Relaxed crystal structures

CrRuBr3Cl3 (R3), relaxed in r2SCAN+U:
{"group": "R3", "cell": {"a": 6.231, "c": 18.564}, "sites": [["Cr", "3a", 0, 0, 0.3334], ["Ru", "3a", 0, 0, 0.6647], ["Cl", "9b", 0.3688, 0, 0.0707], ["Br", "9b", 0.6555, 0.9996, 0.9211]]}

PdCrCl6 (C2), relaxed in r2SCAN+U:
{"group": "C2", "cell": {"a": 6.018, "b": 10.657, "c": 6.254, "beta": 106.38}, "sites": [["Pd", "2a", 0, 0, 0], ["Cr", "2a", 0, 0.6676, 0], ["Cl", "4c", 0.2192, 0.8243, 0.2248], ["Cl", "4c", 0.2419, 0.6561, 0.7672], ["Cl", "4c", 0.2462, 0.5094, 0.2174]]}

PdCrCl6 (P2/c), relaxed in r2SCAN+U:
{"group": "P2/c", "cell": {"a": 6.406, "b": 10.404, "c": 6.169, "beta": 109.92}, "sites": [["Pd", "2e", 0, 0.0859, 0.25], ["Cr", "2e", 0, 0.4184, 0.25], ["Cl", "4g", 0.22, 0.4279, 0.009], ["Cl", "4g", 0.2256, 0.2525, 0.4671], ["Cl", "4g", 0.2276, 0.0714, 0.9785]]}
